Relaxed crystal structures

CuCd2InS4 (I-4), relaxed in r2SCAN+rVV10:
{"group": "I-4", "cell": {"a": 5.697, "c": 11.277}, "sites": [["Cu", "2a", 0, 0, 0], ["Cd", "2b", 0, 0, 0.5], ["Cd", "2c", 0, 0.5, 0.25], ["In", "2d", 0, 0.5, 0.75], ["S", "8g", 0.2367, 0.2277, 0.1183]]}
